Tetragonal La4YSn3 from first principles

The starting structure is a guess, made by putting other elements into another crystal's structure, and relaxing or resizing it with learned potentials.

Method
The geometry is from r2SCAN (our DFT code, 500 eV cutoff) under symmetry constraints. Single-point runs followed with the hybrid HSE06 (our DFT code). Values from PBEsol (our DFT code) and the machine-learned potential MACE-MPA-0 follow a separate relaxation.

Computing times, on virtual CPUs of a shared AMD EPYC server
Method | k-points | One run
r2SCAN (our DFT code) | 6×6×6 | 80 s on 4 CPUs
r2SCAN (VASP) | 6×6×6 | not given
PBEsol (our DFT code) | 6×6×6 | 90 s on 2 CPUs
r2SCAN+SOC (our DFT code) | 6×6×6 | 2 min on 6 CPUs
HSE06 (our DFT code) | 6×6×6 | 1.8 min on 16 CPUs
HISS (our DFT code) | 6×6×6 | 1.7 min on 16 CPUs
MACE-MPA-0 | n/a | under 1 s on 1 CPU
One run is the wall time to compute the 16-atom cell from scratch, at fixed geometry with those k-points, plus any analysis of its bands, orbitals and charges, which differs between methods.

HSE06 tends to make a metal's bands too wide and its moments too large, so a GGA is often nearer to measurement. The density of states is a broadened average over interpolated bands, and can be 20% or more from the value at the Fermi level itself.

Structure
data_La4YSn3
_symmetry_space_group_name_H-M 'I4/mcm'
_symmetry_Int_Tables_number 140
_cell_length_a 12.596
_cell_length_b 12.596
_cell_length_c 6.39
_cell_angle_alpha 90
_cell_angle_beta 90
_cell_angle_gamma 90
loop_
_atom_site_label
_atom_site_fract_x
_atom_site_fract_y
_atom_site_fract_z
Y1 0 0.5 0.25
Sn1 0 0 0.25
Sn2 0.3464 0.1536 0
La1 0.09 0.2214 0

Properties
Property | Method and value
Formation energy (eV/atom) | r2SCAN gives −0.849, PBEsol gives −0.768, MACE-MPA-0 gives −0.739
Volume per atom (Å³) | r2SCAN gives 31.68, PBEsol gives 30.04, MACE-MPA-0 gives 31.36
Bulk modulus (GPa) | PBEsol gives 56, MACE-MPA-0 gives 44
Density of states within 0.4 eV of E_F (states/eV per atom) | r2SCAN gives 1.00, HSE06 gives 0.86, PBEsol gives 1.06
Shear modulus (GPa) | PBEsol gives 25, MACE-MPA-0 gives 25
Debye temperature from elasticity (K) | PBEsol gives 204, MACE-MPA-0 gives 204

It has no band gap in r2SCAN. It has none in HSE06 or HISS either.

Stability
At 0 K, PBEsol finds no imaginary vibration at the zone centre.